Relaxed surfaces of Co5Ga4As2 (R-3m)

Miller indices refer to the conventional cell with roughly a = 4.0 Å, c = 32.9 Å. A slab's termination, or an adsorbate's site, needn't be the most stable one. Unless it was free, the lattice is the bulk crystal's, which may come from another functional.

A (0001) slab (4 As, 10 Co and 8 Ga atoms), relaxed in RPBE:
22
Lattice="3.9598 0 0 -1.9799 3.4293 0 0 0 34.3231" pbc="T T F"
As 0 0 6.935
Co 0 2.286 7.757
Ga 1.98 1.143 8.641
Co 0 0 9.457
Ga 0 2.286 10.39
Co 1.98 1.143 11.268
Ga 0 0 12.135
Co 0 2.286 13.067
Ga 1.98 1.143 13.889
Co 0 0 14.75
As 0 2.286 15.615
As 0 2.286 18.708
Co 1.98 1.143 19.573
Ga 0 0 20.434
Co 0 2.286 21.256
Ga 1.98 1.143 22.187
Co 0 0 23.056
Ga 0 2.286 23.933
Co 1.98 1.143 24.866
Ga 0 0 25.683
Co 0 2.286 26.566
As 1.98 1.143 27.388

A (0001) slab with Cl added as an adsorbate (12 As, 1 Cl, 30 Co and 24 Ga atoms, net moment 4.5 μB), relaxed in RPBE with the first 33 atoms held:
67
Lattice="0 6.8587 0 -5.9398 3.4293 0 0 0 34.3231" pbc="T T F"
As 0 0 5.685
As -1.98 3.429 5.685
As -3.96 6.859 5.685
Co -3.96 2.286 6.507
Co 0 2.286 6.507
Co -1.98 5.716 6.507
Ga -1.98 1.143 7.391
Ga -3.96 4.572 7.391
Ga 0 4.572 7.391
Co 0 0 8.207
Co -1.98 3.429 8.207
Co -3.96 6.859 8.207
Ga -3.96 2.286 9.14
Ga 0 2.286 9.14
Ga -1.98 5.716 9.14
Co -1.98 1.143 10.018
Co -3.96 4.572 10.018
Co 0 4.572 10.018
Ga 0 0 10.885
Ga -1.98 3.429 10.885
Ga -3.96 6.859 10.885
Co -3.96 2.286 11.817
Co 0 2.286 11.817
Co -1.98 5.716 11.817
Ga -1.98 1.143 12.639
Ga -3.96 4.572 12.639
Ga 0 4.572 12.639
Co 0 0 13.5
Co -1.98 3.429 13.5
Co -3.96 6.859 13.5
As -3.96 2.286 14.365
As 0 2.286 14.365
As -1.98 5.716 14.365
As -3.96 2.286 17.426
As 0 2.286 17.429
As -1.98 5.716 17.426
Co -3.953 4.569 18.335
Co 0 4.58 18.335
Co -1.986 7.998 18.335
Ga 0 0.004 19.152
Ga -1.976 3.427 19.152
Ga -3.963 6.857 19.152
Co -3.96 2.286 19.997
Co 0 2.286 19.985
Co -1.98 5.716 19.997
Ga -3.954 4.569 20.909
Ga 0 4.579 20.909
Ga -1.986 7.999 20.909
Co 0 0.029 21.772
Co -1.955 3.415 21.772
Co -3.985 6.844 21.772
Ga -3.96 2.286 22.615
Ga -1.98 5.716 22.615
Ga 0 2.286 22.682
Co -3.906 4.541 23.519
Co 0 4.635 23.519
Co -2.034 7.971 23.519
Ga 0 0.194 24.492
Ga -1.812 3.332 24.492
Ga -4.128 6.762 24.492
Co -3.96 2.286 25.082
Co -1.98 5.716 25.082
As -3.884 4.529 26.091
As 0 4.66 26.091
As -2.056 7.958 26.091
Co 0 2.286 26.665
Cl 0 2.286 28.811

A (0001) slab (12 As, 30 Co and 24 Ga atoms, net moment 0.1 μB), relaxed in RPBE with the first 33 atoms held:
66
Lattice="0 6.8587 0 -5.9398 3.4293 0 0 0 34.3231" pbc="T T F"
As 0 0 5.685
As -1.98 3.429 5.685
As -3.96 6.859 5.685
Co -3.96 2.286 6.507
Co 0 2.286 6.507
Co -1.98 5.716 6.507
Ga -1.98 1.143 7.391
Ga -3.96 4.572 7.391
Ga 0 4.572 7.391
Co 0 0 8.207
Co -1.98 3.429 8.207
Co -3.96 6.859 8.207
Ga -3.96 2.286 9.14
Ga 0 2.286 9.14
Ga -1.98 5.716 9.14
Co -1.98 1.143 10.018
Co -3.96 4.572 10.018
Co 0 4.572 10.018
Ga 0 0 10.885
Ga -1.98 3.429 10.885
Ga -3.96 6.859 10.885
Co -3.96 2.286 11.817
Co 0 2.286 11.817
Co -1.98 5.716 11.817
Ga -1.98 1.143 12.639
Ga -3.96 4.572 12.639
Ga 0 4.572 12.639
Co 0 0 13.5
Co -1.98 3.429 13.5
Co -3.96 6.859 13.5
As -3.96 2.286 14.365
As 0 2.286 14.365
As -1.98 5.716 14.365
As -3.96 2.286 17.875
As 0 2.286 17.874
As -1.98 5.716 17.875
Co -1.98 1.143 18.715
Co -3.96 4.572 18.715
Co 0 4.572 18.715
Ga 0 0 19.587
Ga -1.98 3.429 19.587
Ga -3.96 6.859 19.587
Co -3.96 2.286 20.407
Co 0 2.286 20.405
Co -1.98 5.716 20.407
Ga -1.98 1.143 21.338
Ga -3.96 4.573 21.338
Ga 0 4.572 21.338
Co 0 0 22.212
Co -1.98 3.43 22.212
Co -3.959 6.859 22.212
Ga -3.96 2.286 23.091
Ga 0 2.286 23.089
Ga -1.98 5.716 23.091
Co -3.959 4.572 24.023
Co 0 4.573 24.023
Co -1.981 8.001 24.023
Ga -1.981 3.43 24.841
Ga -3.959 6.859 24.841
Ga 0 6.858 24.841
Co -3.96 2.286 25.725
Co 0 2.286 25.718
Co -1.98 5.716 25.725
As -3.959 4.572 26.547
As 0 4.573 26.547
As -1.981 8.001 26.547
